Relaxed surfaces of Mo2B2Al (I-4m2)

Miller indices refer to the conventional cell with roughly a = 3.1 Å, c = 22.5 Å. A slab's termination, or an adsorbate's site, needn't be the most stable one. Unless it was free, the lattice is the bulk crystal's, which may come from another functional.

A (001) slab (2 Al, 4 B and 4 Mo atoms), relaxed in RPBE:
10
Lattice="3.167 0 0 0 3.167 0 0 0 24.4293" pbc="T T F"
Al 0 0 7.265
Mo 1.584 1.584 8.875
B 0 0 9.596
B 0 1.584 10.595
Mo 1.584 0 11.33
Mo 0 1.584 13.1
B 1.584 0 13.834
B 0 0 14.833
Mo 1.584 1.584 15.554
Al 0 0 17.165

A (001) slab with CO added as an adsorbate (8 Al, 16 B, 1 C, 16 Mo and 1 O atoms), relaxed in RPBE with the first 20 atoms held:
42
Lattice="6.3341 0 0 0 6.3341 0 0 0 24.4293" pbc="T T F"
Al 0 0 6.015
Al 3.167 0 6.015
Al 0 3.167 6.015
Al 3.167 3.167 6.015
Mo 1.584 1.584 7.625
Mo 4.751 1.584 7.625
Mo 1.584 4.751 7.625
Mo 4.751 4.751 7.625
B 0 0 8.346
B 3.167 0 8.346
B 0 3.167 8.346
B 3.167 3.167 8.346
B 0 1.584 9.345
B 3.167 1.584 9.345
B 0 4.751 9.345
B 3.167 4.751 9.345
Mo 1.584 0 10.08
Mo 4.751 0 10.08
Mo 1.584 3.167 10.08
Mo 4.751 3.167 10.08
Mo 3.2 1.586 11.835
Mo 6.301 1.586 11.835
Mo 3.203 4.753 11.842
Mo 6.298 4.753 11.842
B 1.584 6.328 12.54
B 4.751 0.001 12.633
B 1.584 3.168 12.554
B 4.751 3.183 12.62
B 3.17 3.175 13.584
B 6.331 3.174 13.583
B 3.184 6.326 13.599
B 6.318 6.327 13.599
Mo 1.584 1.537 14.213
Mo 1.583 4.734 14.248
Mo 4.751 1.616 14.345
Mo 4.751 4.762 14.363
Al 0.025 0.013 15.994
Al 3.143 0.014 15.994
Al 0.151 3.135 15.96
Al 3.016 3.135 15.961
C 1.584 1.141 16.532
O 1.582 2.511 17.165

A (001) slab with CO added as an adsorbate (8 Al, 16 B, 1 C, 16 Mo and 1 O atoms), relaxed in RPBE with the first 20 atoms held:
42
Lattice="6.3341 0 0 0 6.3341 0 0 0 24.4293" pbc="T T F"
Al 0 0 6.015
Al 3.167 0 6.015
Al 0 3.167 6.015
Al 3.167 3.167 6.015
Mo 1.584 1.584 7.625
Mo 4.751 1.584 7.625
Mo 1.584 4.751 7.625
Mo 4.751 4.751 7.625
B 0 0 8.346
B 3.167 0 8.346
B 0 3.167 8.346
B 3.167 3.167 8.346
B 0 1.584 9.345
B 3.167 1.584 9.345
B 0 4.751 9.345
B 3.167 4.751 9.345
Mo 1.584 0 10.08
Mo 4.751 0 10.08
Mo 1.584 3.167 10.08
Mo 4.751 3.167 10.08
Mo 0 1.585 11.847
Mo 0 4.748 11.847
Mo 3.167 1.587 11.854
Mo 3.167 4.746 11.854
B 1.583 3.167 12.591
B 4.752 3.167 12.591
B 1.587 6.333 12.575
B 4.748 6.333 12.575
B 0.001 3.166 13.578
B 3.167 3.167 13.587
B 0.001 6.333 13.557
B 3.168 6.333 13.582
Mo 1.574 1.575 14.308
Mo 4.762 1.575 14.308
Mo 1.573 4.757 14.309
Mo 4.763 4.757 14.309
Al 0.001 3.162 15.9
Al 3.168 3.166 15.926
Al 0.003 6.33 15.94
Al 3.169 6.333 15.897
C 0.014 0.002 17.964
O 0.013 0.014 19.122
